Relaxed surfaces of MgAlPt2 (Fm-3m)

Miller indices refer to the conventional cell with roughly a = 6.2 Å. A slab's termination, or an adsorbate's site, needn't be the most stable one. Unless it was free, the lattice is the bulk crystal's, which may come from another functional.

A (110) slab (4 Al, 4 Mg and 8 Pt atoms), relaxed in r2SCAN:
16
Lattice="4.3766 0 0 0 6.1894 0 0 0 20.8848" pbc="T T F"
Mg 0 0 6.884
Al 0 3.095 7.184
Pt 2.188 1.629 7.297
Pt 2.188 4.561 7.297
Al 2.188 0 9.282
Pt 0 1.532 9.365
Mg 2.188 3.095 9.407
Pt 0 4.657 9.365
Mg 0 0 11.478
Pt 2.188 1.563 11.52
Pt 2.188 4.627 11.52
Al 0 3.095 11.602
Pt 0 1.466 13.588
Pt 0 4.723 13.588
Al 2.188 0 13.7
Mg 2.188 3.095 14.001

A (110) slab with CO added as an adsorbate (8 Al, 1 C, 8 Mg, 1 O and 16 Pt atoms), relaxed in r2SCAN with the first 16 atoms held:
34
Lattice="4.3766 6.1894 0 -4.3766 6.1894 0 0 0 20.8848" pbc="T T F"
Mg 0 0 5.634
Mg 0 6.189 5.634
Al 0 3.095 5.934
Al 0 9.284 5.934
Pt -2.188 4.561 6.047
Pt 2.188 4.561 6.047
Pt -2.188 7.818 6.047
Pt 2.188 7.818 6.047
Al -2.188 6.189 8.032
Al 2.188 6.189 8.032
Pt 0 1.532 8.115
Pt 0 4.657 8.115
Pt 0 7.721 8.115
Pt 0 10.847 8.115
Mg -2.188 3.095 8.157
Mg 2.188 3.095 8.157
Mg 0 0.018 10.234
Pt -2.194 4.638 10.237
Pt 2.194 4.638 10.237
Mg 0 6.21 10.213
Al 0 3.122 10.286
Pt -2.246 7.769 10.315
Pt 2.246 7.769 10.315
Al 0 9.28 10.355
Pt 0 4.69 12.294
Pt 0 7.626 12.338
Pt 0 10.944 12.313
Al -2.138 6.152 12.376
Al 2.138 6.152 12.376
Pt 0 1.561 12.52
Mg -2.111 9.317 12.684
Mg 2.111 9.317 12.684
C 0 1.691 14.386
O 0 1.733 15.533

A (110) slab with CO added as an adsorbate (8 Al, 1 C, 8 Mg, 1 O and 16 Pt atoms), relaxed in r2SCAN with the first 16 atoms held:
34
Lattice="4.3766 6.1894 0 -4.3766 6.1894 0 0 0 20.8848" pbc="T T F"
Mg 0 0 5.634
Mg 0 6.189 5.634
Al 0 3.095 5.934
Al 0 9.284 5.934
Pt -2.188 4.561 6.047
Pt 2.188 4.561 6.047
Pt -2.188 7.818 6.047
Pt 2.188 7.818 6.047
Al -2.188 6.189 8.032
Al 2.188 6.189 8.032
Pt 0 1.532 8.115
Pt 0 4.657 8.115
Pt 0 7.721 8.115
Pt 0 10.847 8.115
Mg -2.188 3.095 8.157
Mg 2.188 3.095 8.157
Mg 0 0.03 10.206
Mg 0.001 6.16 10.206
Al 0 3.095 10.258
Pt -2.183 4.625 10.281
Pt 2.184 4.626 10.281
Pt -2.193 7.753 10.281
Pt 2.194 7.753 10.281
Al 0 9.284 10.394
Pt 0 7.473 12.325
Pt 0.001 11.095 12.326
Pt 0.003 1.661 12.43
Pt 0.004 4.528 12.43
Al -2.187 6.188 12.431
Al 2.19 6.191 12.431
Mg -1.957 9.284 12.675
Mg 1.959 9.284 12.673
C 0.003 3.094 13.9
O -0.003 3.095 15.075
